Relaxed point defects in GaAl31Sb38 (R3)

Each is one defect in a periodic cell, named by the atoms that it adds and removes. Nearby atoms may have rearranged, and its site needn't be the most stable one. Unless it was free, the lattice is the bulk crystal's, which may come from another functional.

One interstitial Al atom (Al32GaSb38, charge -2, atomic moments summing to 0.4 μB), relaxed in r2SCAN+rVV10:
71
Lattice="-7.5427 4.3548 10.5784 -7.5427 -4.3548 -10.5784 0 -8.7095 10.5784" pbc="T T T"
Al -7.62 -4.494 -10.191
Sb -8.844 -6.631 -4.569
Sb -5.081 -4.403 -4.333
Sb -8.828 -2.259 -4.329
Al -6.419 -6.579 -3.522
Al -10.021 -4.518 -3.513
Al -6.313 -2.206 -3.478
Sb -6.293 -6.547 -0.86
Sb -10.052 -4.396 -0.854
Sb -6.322 -2.202 -0.821
Al -7.527 -8.741 0.004
Al -3.773 -6.513 0.012
Ga -7.556 -4.388 0.028
Al -3.79 -2.154 -0.005
Al -7.579 -0.009 0.037
Al -11.303 -6.556 0.056
Al -11.306 -2.238 0.074
Sb -7.461 -8.622 2.649
Sb -3.716 -2.094 2.638
Sb -11.351 -6.543 2.71
Sb -3.7 -6.437 2.672
Sb -7.482 -4.383 2.677
Sb -11.272 -2.116 2.705
Sb -0.817 -1.424 2.726
Sb -7.548 -0.02 2.698
Sb -8.233 -11.291 3.42
Sb -13.257 0.317 3.425
Al -4.959 -8.615 3.537
Al -12.511 -4.285 3.536
Al -8.796 -2.234 3.514
Al -5.014 0.068 3.539
Al -8.835 -6.525 3.564
Al -4.945 -4.275 3.565
Sb -12.618 -8.721 6.21
Sb -5.043 -8.746 6.197
Sb -8.82 -6.556 6.217
Sb -12.609 -4.381 6.21
Sb -5.008 -4.382 6.222
Sb -8.794 -2.218 6.181
Sb -5.019 -0.037 6.203
Sb -8.803 2.166 6.244
Sb -1.273 -6.526 6.251
Al -10.092 -8.748 7.048
Al -10.067 -0.035 7.045
Al -2.528 -8.701 7.108
Al -6.29 -6.55 7.073
Al -10.092 -4.361 7.074
Al -6.284 -2.205 7.074
Al -6.265 2.142 7.11
Al -13.849 -6.553 7.153
Al -2.488 -4.312 7.157
Sb -10.091 -8.753 9.716
Sb -6.305 -6.558 9.735
Sb -10.08 -4.363 9.732
Sb -6.28 -2.22 9.731
Sb -10.05 0.007 9.713
Sb -2.494 -8.7 9.752
Sb -13.914 -6.667 9.823
Sb -2.532 -4.413 9.806
Sb -6.278 2.201 9.75
Al -11.359 -6.551 10.557
Al -7.561 -4.374 10.61
Al -7.502 -0.005 10.566
Al -3.814 -6.571 10.69
Sb -11.282 -6.454 13.217
Sb -7.484 0.078 13.211
Sb -3.774 -6.475 13.317
Sb -7.609 -4.318 13.272
Al -5.093 -4.373 14.127
Al -8.786 -6.555 14.17
Al -8.757 -2.06 14.171

One interstitial Sb atom (Al31GaSb39, charge +1), relaxed in r2SCAN+rVV10:
71
Lattice="-7.5427 4.3548 10.5784 -7.5427 -4.3548 -10.5784 0 -8.7095 10.5784" pbc="T T T"
Sb -8.868 -6.603 -4.43
Sb -5.05 -4.394 -4.311
Sb -8.833 -2.204 -4.317
Al -6.404 -6.564 -3.494
Al -10.035 -4.449 -3.471
Al -6.29 -2.171 -3.507
Sb -6.333 -2.203 -0.855
Sb -6.291 -6.509 -0.84
Sb -10.049 -4.331 -0.819
Al -7.477 -8.744 -0.046
Al -11.293 -6.522 0.018
Al -3.774 -6.526 0.009
Ga -7.549 -4.36 0.041
Al -3.819 -2.21 -0.002
Al -11.295 -2.128 0.001
Al -7.538 0.004 0.013
Sb -0.176 -0.292 0.609
Sb -7.515 -8.645 2.631
Sb -3.809 -2.195 2.644
Sb -11.321 -6.479 2.667
Sb -3.769 -6.524 2.664
Sb -7.533 -4.344 2.678
Sb -11.303 -2.114 2.66
Sb -7.493 0.004 2.669
Sb -1.014 -1.793 3.037
Sb -8.518 -11.211 3.425
Sb -13.006 0.104 3.442
Al -12.565 -4.286 3.545
Al -5.007 -8.696 3.566
Al -8.823 -6.498 3.571
Al -5.017 -4.375 3.599
Al -8.771 -2.139 3.566
Al -4.991 0.005 3.608
Sb -12.587 -8.672 6.202
Sb -5.013 -8.714 6.224
Sb -8.795 -6.522 6.216
Sb -1.248 -6.506 6.232
Sb -5.02 -4.372 6.237
Sb -12.573 -4.305 6.179
Sb -8.789 -2.194 6.207
Sb -8.805 2.168 6.201
Sb -5.017 -0.002 6.253
Al -10.078 -8.68 7.05
Al -2.473 -8.692 7.047
Al -6.285 2.211 7.037
Al -13.804 -6.465 7.062
Al -6.28 -6.532 7.093
Al -10.074 -4.345 7.081
Al -2.517 -4.35 7.149
Al -6.276 -2.187 7.072
Al -10.037 -0.016 7.057
Sb -10.047 -8.679 9.703
Sb -2.59 -8.748 9.706
Sb -13.864 -6.594 9.672
Sb -10.044 -4.345 9.737
Sb -6.261 -2.216 9.716
Sb -10.066 -0.006 9.711
Sb -6.274 2.11 9.695
Sb -6.26 -6.543 9.751
Sb -2.487 -4.364 9.791
Al -11.374 -6.504 10.507
Al -3.746 -6.522 10.633
Al -7.533 -4.361 10.607
Al -7.542 -0.05 10.551
Sb -11.264 -6.489 13.191
Sb -7.525 -0.057 13.193
Sb -3.761 -6.517 13.292
Sb -7.539 -4.343 13.261
Al -8.756 -6.542 14.137
Al -5.013 -4.294 14.146
Al -8.825 -2.173 14.173

One interstitial Sb atom (Al31GaSb39, charge +3), relaxed in r2SCAN+rVV10:
71
Lattice="-7.5427 4.3548 10.5784 -7.5427 -4.3548 -10.5784 0 -8.7095 10.5784" pbc="T T T"
Sb -7.518 -4.364 -10.12
Sb -8.786 -6.551 -4.322
Sb -4.968 -4.369 -4.314
Sb -8.777 -2.154 -4.321
Al -6.254 -6.55 -3.482
Al -10.039 -4.345 -3.487
Al -6.238 -2.17 -3.489
Sb -6.274 -6.529 -0.825
Sb -10.014 -4.358 -0.831
Sb -6.266 -2.21 -0.832
Al -7.537 -8.703 0.04
Al -11.288 -6.517 0.036
Al -3.757 -6.541 0.042
Ga -7.519 -4.361 0.044
Al -11.266 -2.168 0.036
Al -3.745 -2.205 0.033
Al -7.501 -0.013 0.034
Sb -7.514 -8.652 2.704
Sb -3.756 -6.551 2.69
Sb -11.293 -6.495 2.684
Sb -7.509 -4.36 2.676
Sb -11.228 -2.206 2.699
Sb -3.786 -2.213 2.696
Sb -7.472 -0.016 2.682
Sb -8.586 -11.191 3.431
Sb -1.044 -1.856 3.429
Sb -12.896 -0.007 3.439
Al -4.992 -8.72 3.597
Al -8.809 -6.484 3.608
Al -5.011 -4.4 3.602
Al -12.546 -4.337 3.604
Al -8.707 -2.166 3.603
Al -4.975 0.009 3.594
Sb -12.538 -8.703 6.227
Sb -4.995 -8.709 6.244
Sb -8.758 -6.512 6.244
Sb -1.234 -6.536 6.227
Sb -12.54 -4.366 6.25
Sb -5.018 -4.357 6.24
Sb -8.756 -2.204 6.24
Sb -5.003 -0.005 6.24
Sb -8.759 2.169 6.231
Al -10.038 -8.655 7.085
Al -2.465 -8.715 7.06
Al -13.813 -6.544 7.068
Al -6.249 -6.53 7.113
Al -10.029 -4.355 7.121
Al -2.516 -4.387 7.085
Al -6.254 -2.175 7.115
Al -9.968 -0.015 7.087
Al -6.249 2.196 7.062
Sb -10.012 -8.725 9.738
Sb -2.522 -8.72 9.721
Sb -13.79 -6.518 9.731
Sb -2.489 -4.34 9.74
Sb -10.047 -0.022 9.739
Sb -6.241 2.139 9.721
Sb -6.255 -6.546 9.762
Sb -10.037 -4.363 9.769
Sb -6.261 -2.18 9.764
Al -11.267 -6.557 10.616
Al -3.734 -6.507 10.608
Al -7.515 -4.36 10.625
Al -7.541 -0.009 10.612
Sb -11.229 -6.527 13.28
Sb -3.781 -6.494 13.272
Sb -7.513 -4.36 13.273
Sb -7.518 -0.052 13.274
Al -8.701 -6.56 14.173
Al -5.006 -4.285 14.168
Al -8.805 -2.208 14.167

One interstitial Sb atom (Al31GaSb39, charge -1), relaxed in r2SCAN+rVV10:
71
Lattice="-7.5427 4.3548 10.5784 -7.5427 -4.3548 -10.5784 0 -8.7095 10.5784" pbc="T T T"
Sb -5.69 -4.013 -7.086
Sb -8.881 -6.631 -4.415
Sb -5.089 -4.328 -4.311
Sb -8.808 -2.192 -4.344
Al -6.398 -6.533 -3.526
Al -10.036 -4.436 -3.525
Al -6.301 -2.123 -3.471
Sb -6.299 -6.49 -0.87
Sb -10.054 -4.335 -0.875
Sb -6.35 -2.146 -0.821
Al -7.498 -8.72 -0.042
Al -11.297 -6.515 0.018
Al -3.784 -6.498 -0.008
Ga -7.559 -4.34 0.012
Al -3.824 -2.175 0.001
Al -11.267 -2.166 0.059
Sb -0.174 -0.27 0.644
Sb -7.463 -8.617 2.636
Sb -3.734 -6.428 2.649
Sb -3.841 -2.11 2.646
Sb -11.382 -6.51 2.667
Sb -7.508 -4.395 2.654
Sb -11.245 -2.047 2.67
Sb -7.565 -0.01 2.69
Sb -1.027 -1.745 3.07
Sb -8.234 -11.238 3.451
Al -4.968 -8.604 3.548
Al -8.869 -6.52 3.533
Al -12.472 -4.209 3.455
Al -8.792 -2.235 3.492
Al -5.004 -4.316 3.58
Al -5.046 0.138 3.551
Sb -12.576 -4.263 6.102
Sb -5.015 -8.679 6.215
Sb -12.63 -8.63 6.157
Sb -8.825 -6.512 6.182
Sb -1.252 -6.482 6.225
Sb -5.031 -4.345 6.228
Sb -8.787 -2.186 6.155
Sb -5.031 0.029 6.214
Sb -8.817 2.199 6.207
Al -10.113 -8.684 7.001
Al -13.797 -6.403 7.043
Al -10.092 -4.318 7.047
Al -10.057 -0.008 7.007
Al -6.285 2.245 7.048
Al -2.481 -8.657 7.082
Al -6.311 -6.507 7.071
Al -6.289 -2.152 7.061
Al -2.536 -4.352 7.19
Sb -13.886 -6.551 9.641
Sb -10.098 -8.692 9.666
Sb -2.614 -8.684 9.747
Sb -6.306 -6.525 9.728
Sb -10.076 -4.33 9.706
Sb -6.274 -2.197 9.71
Sb -10.082 0.022 9.673
Sb -6.252 2.129 9.707
Sb -2.529 -4.39 9.826
Al -11.403 -6.498 10.493
Al -7.555 -0.019 10.535
Al -7.603 -8.667 10.61
Al -7.569 -4.34 10.589
Al -3.842 -6.501 10.745
Sb -11.325 -6.437 13.184
Sb -7.656 -4.309 13.243
Sb -7.483 0.006 13.181
Sb -3.793 -6.422 13.352
Al -8.822 -6.544 14.133
Al -5.147 -4.332 14.086
Al -8.817 -2.087 14.16

One interstitial Sb atom (Al31GaSb39, charge -3), loosely relaxed in r2SCAN+rVV10:
71
Lattice="-7.5427 4.3548 10.5784 -7.5427 -4.3548 -10.5784 0 -8.7095 10.5784" pbc="T T T"
Sb -7.889 -4.344 -9.79
Sb -5.785 -4.108 -7.108
Sb -8.932 -6.622 -4.441
Sb -5.189 -4.35 -4.325
Sb -8.927 -2.134 -4.326
Al -6.443 -6.577 -3.553
Al -10.079 -4.398 -3.548
Al -6.436 -2.154 -3.471
Sb -6.355 -6.531 -0.896
Sb -10.128 -4.369 -0.902
Sb -6.381 -2.199 -0.82
Al -7.546 -8.766 -0.08
Al -3.827 -6.507 -0.043
Ga -7.636 -4.386 -0.019
Al -11.416 -2.211 -0.036
Al -3.851 -2.215 0.024
Al -7.659 -0.004 0.008
Sb -7.515 -8.721 2.592
Sb -11.401 -6.567 2.632
Sb -3.823 -6.474 2.622
Sb -7.62 -4.458 2.626
Sb -11.334 -2.105 2.595
Sb -3.783 -2.22 2.653
Sb -7.605 -0.037 2.657
Sb -0.812 -1.717 3.101
Sb -8.335 -11.346 3.29
Al -12.53 -4.276 3.415
Al -8.875 -2.257 3.431
Al -5.054 -0.013 3.435
Al -5.017 -8.672 3.54
Al -8.908 -6.623 3.519
Al -5.105 -4.333 3.512
Sb -12.681 -8.709 6.148
Sb -12.64 -4.328 6.071
Sb -8.858 -2.196 6.102
Sb -5.045 -0.064 6.088
Sb -5.069 -8.741 6.212
Sb -8.902 -6.57 6.173
Sb -1.321 -6.51 6.181
Sb -5.118 -4.409 6.173
Sb -8.832 2.171 6.155
Al -6.381 -6.567 7.047
Al -13.86 -6.487 7.012
Al -10.138 -4.343 7
Al -6.339 -2.192 7.001
Al -10.138 -0.007 6.951
Al -6.283 2.102 7.003
Al -10.197 -8.71 7.109
Al -2.511 -8.709 7.077
Al -2.616 -4.364 7.123
Sb -13.916 -6.59 9.62
Sb -10.105 0.007 9.626
Sb -6.353 2.248 9.604
Sb -10.186 -8.686 9.748
Sb -6.396 -6.543 9.703
Sb -10.138 -4.346 9.66
Sb -6.332 -2.214 9.657
Sb -2.651 -8.708 9.753
Sb -2.578 -4.424 9.769
Al -7.533 0.046 10.411
Al -11.449 -6.481 10.541
Al -7.634 -4.345 10.554
Al -3.811 -2.198 10.556
Al -3.912 -6.534 10.675
Sb -7.51 -0.034 13.075
Sb -11.309 -6.435 13.184
Sb -7.638 -4.312 13.216
Sb -3.865 -6.496 13.282
Al -8.828 -6.526 14.08
Al -5.142 -4.376 14.083
Al -8.878 -2.097 14.1

One interstitial Sb atom (Al31GaSb39, charge +2, atomic moments summing to 0.4 μB), relaxed in r2SCAN+rVV10:
71
Lattice="-7.5427 4.3548 10.5784 -7.5427 -4.3548 -10.5784 0 -8.7095 10.5784" pbc="T T T"
Sb -7.639 -4.512 -10.015
Sb -8.84 -6.571 -4.405
Sb -5.024 -4.381 -4.33
Sb -8.824 -2.175 -4.331
Al -6.349 -6.557 -3.506
Al -10.051 -4.399 -3.496
Al -6.279 -2.168 -3.519
Sb -6.318 -2.21 -0.864
Sb -6.3 -6.521 -0.85
Sb -10.045 -4.347 -0.841
Al -7.52 -8.728 -0.016
Al -11.306 -6.523 0.009
Al -3.784 -6.536 0.008
Ga -7.548 -4.362 0.029
Al -11.299 -2.151 -0.003
Al -3.803 -2.211 -0.001
Al -7.534 -0.007 0.005
Sb -7.532 -8.644 2.657
Sb -11.321 -6.487 2.659
Sb -3.78 -6.54 2.66
Sb -7.526 -4.348 2.664
Sb -11.263 -2.182 2.66
Sb -3.803 -2.199 2.652
Sb -7.497 -0.002 2.659
Sb -1.027 -1.793 3.194
Sb -8.61 -11.177 3.414
Sb -12.925 0.021 3.419
Al -5.016 -8.708 3.577
Al -8.83 -6.483 3.576
Al -5.018 -4.385 3.587
Al -12.577 -4.317 3.562
Al -8.743 -2.152 3.574
Al -5 0.002 3.591
Sb -12.58 -8.682 6.203
Sb -5.013 -8.708 6.228
Sb -8.791 -6.514 6.216
Sb -1.255 -6.517 6.217
Sb -5.031 -4.363 6.225
Sb -12.573 -4.336 6.201
Sb -8.788 -2.195 6.212
Sb -5.027 0.003 6.237
Sb -8.796 2.172 6.202
Al -6.285 2.211 7.045
Al -10.076 -8.662 7.055
Al -2.477 -8.699 7.051
Al -13.826 -6.502 7.063
Al -6.28 -6.527 7.09
Al -2.527 -4.36 7.1
Al -10.067 -4.348 7.088
Al -6.278 -2.18 7.079
Al -10.018 -0.011 7.058
Sb -10.047 -8.702 9.709
Sb -2.568 -8.741 9.713
Sb -13.849 -6.565 9.7
Sb -6.274 -6.543 9.743
Sb -10.059 -4.357 9.74
Sb -2.501 -4.353 9.75
Sb -6.276 -2.202 9.724
Sb -10.074 -0.016 9.711
Sb -6.281 2.126 9.705
Al -11.343 -6.532 10.548
Al -3.754 -6.516 10.602
Al -7.542 -4.361 10.601
Al -7.557 -0.035 10.564
Sb -11.26 -6.506 13.224
Sb -7.541 -0.043 13.215
Sb -3.813 -6.499 13.264
Sb -7.545 -4.34 13.252
Al -8.74 -6.545 14.142
Al -5.033 -4.279 14.147
Al -8.833 -2.18 14.158

One interstitial Sb atom (Al31GaSb39, charge -2, atomic moments summing to 0.4 μB), loosely relaxed in r2SCAN+rVV10:
71
Lattice="-7.5427 4.3548 10.5784 -7.5427 -4.3548 -10.5784 0 -8.7095 10.5784" pbc="T T T"
Sb -5.757 -4.045 -7.159
Sb -8.941 -6.653 -4.461
Sb -5.165 -4.345 -4.37
Sb -8.903 -2.183 -4.394
Al -6.457 -6.56 -3.575
Al -10.066 -4.435 -3.55
Al -6.414 -2.157 -3.505
Sb -6.346 -6.518 -0.916
Sb -10.096 -4.383 -0.9
Sb -6.398 -2.184 -0.85
Al -7.547 -8.739 -0.076
Al -3.835 -6.517 -0.04
Ga -7.605 -4.38 -0.018
Al -11.344 -2.221 0.001
Al -3.863 -2.203 -0.042
Sb -0.258 -0.155 0.627
Sb -7.532 -8.697 2.594
Sb -11.425 -6.545 2.642
Sb -3.788 -6.47 2.623
Sb -7.558 -4.45 2.628
Sb -3.873 -2.164 2.598
Sb -11.29 -2.104 2.618
Sb -7.61 -0.044 2.661
Sb -1.056 -1.728 2.982
Sb -8.291 -11.36 3.285
Al -12.536 -4.25 3.426
Al -5.044 -8.639 3.534
Al -8.911 -6.588 3.515
Al -8.84 -2.282 3.457
Al -5.081 0.074 3.501
Al -5.051 -4.352 3.556
Sb -12.677 -8.686 6.149
Sb -12.638 -4.31 6.078
Sb -8.847 -2.211 6.124
Sb -5.077 -8.723 6.199
Sb -8.89 -6.559 6.168
Sb -1.317 -6.513 6.201
Sb -5.09 -4.386 6.207
Sb -5.061 -0.027 6.154
Sb -8.854 2.17 6.185
Al -10.169 -8.728 7.044
Al -13.856 -6.462 7.014
Al -10.145 -4.352 7.016
Al -6.342 -2.182 7.03
Al -10.131 -0.028 6.965
Al -6.31 2.165 7.024
Al -2.535 -8.694 7.068
Al -6.373 -6.547 7.051
Al -2.589 -4.368 7.166
Sb -13.928 -6.563 9.615
Sb -10.119 -0.005 9.636
Sb -10.169 -8.705 9.697
Sb -2.655 -8.697 9.732
Sb -6.383 -6.546 9.707
Sb -10.136 -4.355 9.679
Sb -6.331 -2.226 9.682
Sb -6.302 2.143 9.652
Sb -2.579 -4.426 9.8
Al -11.457 -6.512 10.506
Al -7.573 -0.009 10.47
Al -7.658 -8.703 10.583
Al -7.633 -4.361 10.564
Al -3.808 -2.196 10.569
Al -3.908 -6.534 10.7
Sb -7.542 -0.011 13.121
Sb -11.365 -6.45 13.182
Sb -7.682 -4.336 13.224
Sb -3.842 -6.469 13.304
Al -8.859 -6.569 14.111
Al -5.173 -4.371 14.077
Al -8.86 -2.108 14.129

Ga in place of one Al atom (Al30Ga2Sb38, charge -2), loosely relaxed in r2SCAN+rVV10:
70
Lattice="-7.5427 4.3548 10.5784 -7.5427 -4.3548 -10.5784 0 -8.7095 10.5784" pbc="T T T"
Sb -8.836 -6.557 -4.371
Sb -5.009 -4.351 -4.424
Sb -8.847 -2.157 -4.41
Al -6.277 -6.543 -3.558
Al -6.307 -2.149 -3.562
Al -10.119 -4.356 -3.51
Sb -6.287 -6.51 -0.893
Sb -6.317 -2.16 -0.896
Sb -10.03 -4.35 -0.844
Al -7.447 -8.772 -0.067
Al -11.441 -2.196 -0.074
Al -3.753 -2.07 -0.096
Ga -7.523 -4.332 -0.014
Al -7.59 0.006 0.088
Sb -7.489 -8.597 2.611
Sb -3.729 -6.583 2.631
Sb -11.334 -6.546 2.637
Sb -7.571 -4.323 2.631
Sb -11.226 -2.228 2.616
Sb -3.939 -2.234 2.581
Sb -7.224 0.013 2.711
Sb -8.702 -11.174 3.315
Sb -12.933 -0.031 3.3
Sb -1.201 -1.734 3.386
Al -4.99 -8.733 3.541
Al -8.818 -6.486 3.513
Al -12.592 -4.364 3.526
Al -5.046 -4.445 3.513
Al -8.686 -2.03 3.485
Ga -3.533 -0.008 4.054
Sb -4.981 -8.71 6.201
Sb -1.237 -6.591 6.223
Sb -8.81 -6.52 6.166
Sb -12.594 -4.403 6.195
Sb -5.031 -4.383 6.169
Sb -8.787 -2.189 6.15
Sb -5.092 0.05 6.236
Sb -8.777 2.213 6.207
Sb -12.619 -8.698 6.251
Al -10.067 -4.339 7.048
Al -6.269 -2.185 7.041
Al -9.99 0.015 7.045
Al -10.094 -8.664 7.071
Al -6.299 -6.549 7.057
Al -2.517 -4.427 7.063
Al -2.502 -8.724 7.258
Al -13.843 -6.528 7.271
Al -6.305 2.208 7.275
Sb -10.088 -8.723 9.731
Sb -6.304 -6.557 9.705
Sb -10.046 -4.365 9.706
Sb -2.488 -4.39 9.724
Sb -6.28 -2.18 9.693
Sb -10.046 0.029 9.706
Sb -2.21 -8.723 9.898
Sb -13.993 -6.79 9.904
Sb -6.455 2.444 9.914
Al -3.741 -6.647 10.489
Al -11.435 -6.515 10.492
Al -11.294 -2.16 10.539
Al -3.756 -2.197 10.546
Al -7.465 0.081 10.526
Al -7.519 -4.353 10.579
Sb -11.227 -6.536 13.188
Sb -3.931 -6.511 13.172
Sb -7.563 -4.388 13.241
Sb -7.543 -0.035 13.206
Al -8.698 -6.662 14.115
Al -8.769 -2.187 14.142
Al -5.065 -4.32 14.173

Ga in place of one Sb atom (Al31Ga2Sb37, charge -4), relaxed in r2SCAN+rVV10:
70
Lattice="-7.5427 4.3548 10.5784 -7.5427 -4.3548 -10.5784 0 -8.7095 10.5784" pbc="T T T"
Sb -4.986 -4.355 -4.523
Sb -8.769 -6.508 -4.427
Sb -8.798 -2.201 -4.421
Al -6.212 -6.485 -3.553
Al -6.236 -2.212 -3.569
Al -10.066 -4.364 -3.517
Sb -6.274 -6.522 -0.894
Sb -6.287 -2.174 -0.901
Sb -10.058 -4.35 -0.847
Al -7.42 -8.757 -0.003
Ga -7.529 -4.342 -0.033
Al -11.438 -2.196 -0.008
Al -3.736 -2.074 -0.046
Sb -7.512 -8.595 2.638
Sb -7.545 -4.255 2.621
Sb -3.813 -2.167 2.638
Sb -7.625 0.004 2.639
Sb -11.273 -6.569 2.65
Sb -3.7 -6.566 2.652
Sb -11.438 -2.125 2.666
Sb -8.646 -11.545 3.362
Sb -1.045 -1.4 3.375
Ga -13.196 -0.047 3.353
Al -5.02 -8.721 3.47
Al -8.723 -6.465 3.47
Al -12.602 -4.392 3.458
Al -4.998 -4.38 3.488
Al -8.912 -2.145 3.5
Al -5.101 -0.021 3.518
Sb -8.789 -6.504 6.145
Sb -12.615 -8.712 6.234
Sb -4.977 -8.728 6.163
Sb -1.215 -6.608 6.19
Sb -12.582 -4.386 6.157
Sb -5.012 -4.377 6.153
Sb -8.8 -2.169 6.172
Sb -5.05 0.023 6.188
Sb -8.785 2.186 6.218
Al -10.069 -8.681 7.01
Al -6.27 -6.565 7.034
Al -2.467 -4.404 7
Al -6.27 -2.189 7.047
Al -10.07 -4.34 7.061
Al -10.069 0.02 7.082
Al -2.502 -8.723 7.241
Al -13.821 -6.505 7.253
Al -6.295 2.169 7.251
Sb -10.101 -8.729 9.684
Sb -6.271 -6.55 9.695
Sb -10.059 -4.372 9.723
Sb -2.445 -4.39 9.683
Sb -6.269 -2.192 9.704
Sb -10.015 0.03 9.743
Sb -2.216 -8.725 9.885
Sb -13.976 -6.77 9.88
Sb -6.439 2.394 9.885
Al -7.585 -8.715 10.548
Al -3.71 -6.635 10.506
Al -11.433 -6.522 10.558
Al -7.529 -4.366 10.575
Al -3.736 -2.228 10.558
Al -11.288 -2.147 10.567
Al -7.445 0.05 10.608
Sb -11.447 -6.666 13.234
Sb -3.84 -6.574 13.204
Sb -7.539 -4.472 13.239
Sb -7.574 -0.055 13.252
Al -8.928 -6.573 14.124
Al -5.016 -4.365 14.149
Al -8.712 -2.24 14.09

Ga in place of one Sb atom (Al31Ga2Sb37, charge -1, atomic moments summing to 0.5 μB), loosely relaxed in r2SCAN+rVV10:
70
Lattice="-7.5427 4.3548 10.5784 -7.5427 -4.3548 -10.5784 0 -8.7095 10.5784" pbc="T T T"
Sb -5.047 -4.365 -4.456
Sb -8.784 -6.555 -4.417
Sb -8.809 -2.152 -4.391
Al -10.069 -4.362 -3.554
Al -6.25 -6.528 -3.511
Al -6.261 -2.189 -3.522
Sb -6.299 -6.545 -0.853
Sb -10.038 -4.357 -0.888
Sb -6.286 -2.183 -0.857
Al -7.462 -8.826 -0.092
Al -11.444 -2.212 -0.083
Al -3.715 -2.066 -0.076
Ga -7.533 -4.352 -0.018
Sb -7.526 -8.652 2.605
Sb -3.781 -6.562 2.64
Sb -11.331 -6.537 2.623
Sb -7.537 -4.347 2.63
Sb -11.347 -2.179 2.595
Sb -3.757 -2.182 2.619
Sb -7.54 0.002 2.645
Sb -8.598 -11.204 3.341
Sb -0.926 -1.824 3.322
Ga -12.8 -0.064 3.435
Al -5.005 -8.76 3.547
Al -8.833 -6.507 3.539
Al -5.012 -4.371 3.53
Al -12.551 -4.344 3.536
Al -8.833 -2.165 3.511
Al -5.013 0.011 3.542
Sb -12.632 -8.709 6.221
Sb -4.993 -8.72 6.212
Sb -1.244 -6.583 6.223
Sb -8.807 -6.523 6.188
Sb -12.599 -4.396 6.201
Sb -5.047 -4.364 6.18
Sb -8.815 -2.177 6.17
Sb -5.057 0.039 6.2
Sb -8.803 2.196 6.206
Al -2.522 -4.406 7.029
Al -6.291 -2.167 7.045
Al -10.067 0.019 7.041
Al -10.113 -8.67 7.054
Al -6.287 -6.553 7.065
Al -10.077 -4.341 7.065
Al -2.506 -8.723 7.24
Al -13.843 -6.532 7.242
Al -6.315 2.189 7.229
Sb -10.101 -8.735 9.713
Sb -6.28 -6.542 9.724
Sb -10.073 -4.382 9.719
Sb -2.487 -4.379 9.693
Sb -6.287 -2.177 9.703
Sb -10.059 0.019 9.707
Sb -2.19 -8.723 9.874
Sb -14 -6.828 9.867
Sb -6.451 2.444 9.864
Al -3.707 -6.647 10.473
Al -11.453 -6.531 10.511
Al -3.754 -2.197 10.531
Al -7.477 0.1 10.469
Al -7.578 -8.713 10.558
Al -7.548 -4.351 10.563
Al -11.303 -2.169 10.551
Sb -11.383 -6.609 13.19
Sb -3.821 -6.494 13.173
Sb -7.568 -4.37 13.223
Sb -7.518 -0.085 13.166
Al -8.862 -6.551 14.126
Al -5.056 -4.32 14.151
Al -8.828 -2.197 14.155

Ga in place of one Sb atom (Al31Ga2Sb37, charge -3, atomic moments summing to 0.4 μB), relaxed in r2SCAN+rVV10:
70
Lattice="-7.5427 4.3548 10.5784 -7.5427 -4.3548 -10.5784 0 -8.7095 10.5784" pbc="T T T"
Sb -4.991 -4.36 -4.503
Sb -8.757 -6.512 -4.433
Sb -8.786 -2.193 -4.42
Al -6.213 -6.489 -3.528
Al -10.065 -4.363 -3.53
Al -6.233 -2.217 -3.549
Sb -6.286 -6.531 -0.869
Sb -10.055 -4.35 -0.863
Sb -6.291 -2.179 -0.884
Al -7.44 -8.794 -0.048
Ga -7.537 -4.345 -0.024
Al -11.438 -2.2 -0.018
Al -3.739 -2.071 -0.047
Sb -7.519 -8.652 2.621
Sb -11.314 -6.553 2.638
Sb -7.562 -4.305 2.629
Sb -3.796 -2.179 2.635
Sb -7.592 0.004 2.641
Sb -3.743 -6.563 2.653
Sb -11.412 -2.108 2.657
Sb -8.58 -11.458 3.342
Sb -0.959 -1.521 3.337
Ga -13.169 -0.057 3.378
Al -5.003 -8.757 3.496
Al -8.785 -6.508 3.494
Al -5.02 -4.369 3.497
Al -12.57 -4.347 3.496
Al -8.888 -2.154 3.503
Al -5.063 -0.009 3.513
Sb -12.615 -8.712 6.224
Sb -4.982 -8.729 6.18
Sb -1.223 -6.595 6.208
Sb -8.794 -6.517 6.16
Sb -12.583 -4.383 6.18
Sb -5.022 -4.37 6.16
Sb -8.8 -2.172 6.173
Sb -5.047 0.03 6.185
Sb -8.785 2.188 6.215
Al -10.078 -8.688 7.022
Al -6.272 -6.56 7.043
Al -2.481 -4.392 7
Al -6.273 -2.179 7.046
Al -10.066 -4.341 7.064
Al -10.065 0.02 7.074
Al -2.502 -8.726 7.239
Al -13.82 -6.516 7.244
Al -6.295 2.177 7.241
Sb -10.1 -8.734 9.693
Sb -6.278 -6.544 9.705
Sb -10.065 -4.378 9.724
Sb -2.465 -4.385 9.678
Sb -6.279 -2.18 9.706
Sb -10.034 0.028 9.736
Sb -2.215 -8.727 9.881
Sb -13.976 -6.797 9.869
Sb -6.437 2.418 9.876
Al -3.712 -6.64 10.493
Al -3.745 -2.215 10.546
Al -7.583 -8.714 10.551
Al -11.436 -6.528 10.554
Al -7.538 -4.356 10.572
Al -11.293 -2.155 10.566
Al -7.461 0.081 10.557
Sb -11.436 -6.683 13.232
Sb -3.81 -6.544 13.19
Sb -7.561 -4.421 13.236
Sb -7.545 -0.038 13.225
Al -8.914 -6.564 14.124
Al -5.036 -4.357 14.143
Al -8.765 -2.201 14.121
